Relaxed point defects in GeI2Bi2 (R-3m)

Each is one defect in a periodic cell, named by the atoms that it adds and removes. Nearby atoms may have rearranged, and its site needn't be the most stable one. Unless it was free, the lattice is the bulk crystal's, which may come from another functional.

Bi in place of one Ge atom (Bi39Ge18I38, charge +1), relaxed in r2SCAN+rVV10:
95
Lattice="-4.2893 -9.9057 11.5869 -10.7232 -1.2382 -11.5869 6.4339 -8.6675 -11.5869" pbc="T T T"
Bi -4.291 -12.388 -18.237
Bi -6.439 -8.667 -18.238
Bi -2.145 -8.669 -18.236
Bi -6.432 -13.62 -16.519
Bi -4.288 -9.903 -16.521
Bi 0.005 -9.903 -16.518
Bi -6.437 -6.186 -16.518
I -4.289 -14.835 -13.318
I -6.437 -11.138 -13.316
I -2.153 -11.137 -13.317
I -8.584 -7.436 -13.326
I -4.299 -7.43 -13.32
I -0.02 -7.431 -13.32
Ge -6.391 -16.009 -11.591
Ge -8.578 -12.357 -11.591
Ge -4.283 -12.355 -11.587
Ge -0.023 -12.386 -11.591
Ge -6.431 -8.679 -11.592
Ge -2.176 -8.665 -11.59
Ge 2.042 -8.661 -11.599
Ge -8.544 -5.033 -11.607
Ge -4.285 -4.958 -11.599
I -4.28 -17.323 -9.876
I -6.426 -13.604 -9.859
I -2.147 -13.62 -9.862
I -8.585 -9.899 -9.861
I -4.296 -9.895 -9.852
I -0.013 -9.894 -9.863
I -10.721 -6.205 -9.876
I -6.44 -6.195 -9.868
I -2.148 -6.184 -9.869
I 2.126 -6.183 -9.873
I -8.582 -17.251 -9.815
I 4.221 -9.946 -9.817
I -8.515 -2.512 -9.821
Bi -8.585 -14.867 -6.655
Bi -4.295 -14.864 -6.652
Bi -0.007 -14.864 -6.664
Bi -10.728 -11.143 -6.66
Bi -6.437 -11.143 -6.654
Bi -2.15 -11.147 -6.658
Bi 2.148 -11.147 -6.66
Bi -4.293 -7.428 -6.657
Bi -0.001 -7.432 -6.653
Bi -6.441 -3.712 -6.657
Bi -2.149 -3.717 -6.665
Bi -8.582 -7.427 -6.649
Bi -6.435 -16.094 -4.931
Bi -2.143 -16.098 -4.938
Bi -8.579 -12.38 -4.943
Bi -4.288 -12.381 -4.937
Bi 0.005 -12.381 -4.946
Bi -10.726 -8.663 -4.936
Bi -6.431 -8.661 -4.934
Bi -2.143 -8.665 -4.939
Bi 2.147 -8.669 -4.933
Bi -8.573 -4.946 -4.929
Bi -4.288 -4.945 -4.943
Bi 0.002 -4.946 -4.941
I -0.082 -17.287 -1.795
I -12.806 -9.851 -1.789
I -0.012 -2.558 -1.794
I -10.72 -13.622 -1.732
I -6.445 -13.619 -1.736
I -2.154 -13.603 -1.74
I 2.134 -13.6 -1.72
I -8.575 -9.901 -1.742
I -4.293 -9.904 -1.748
I 0 -9.905 -1.733
I -6.439 -6.183 -1.731
I -2.162 -6.2 -1.736
I -4.308 -2.485 -1.721
Bi 2.134 -18.568 -0.018
Ge -4.309 -14.844 -0.005
Ge -0.055 -14.766 -0.004
Ge -10.635 -11.139 -0.01
Ge -6.418 -11.14 -0.014
Ge -2.162 -11.122 -0.011
Ge -8.567 -7.416 -0.004
Ge -4.305 -7.449 -0.008
Ge -0.009 -7.447 -0.004
Ge -2.198 -3.797 -0.003
I -8.573 -12.375 1.715
I -4.29 -12.378 1.716
I -0.01 -12.373 1.721
I -6.434 -8.671 1.718
I -2.15 -8.669 1.72
I -4.297 -4.967 1.723
Bi -2.145 -13.623 4.926
Bi -8.587 -9.91 4.926
Bi -4.293 -9.908 4.929
Bi -2.147 -6.19 4.924
Bi -6.437 -11.143 6.643
Bi -2.142 -11.142 6.646
Bi -4.288 -7.422 6.643
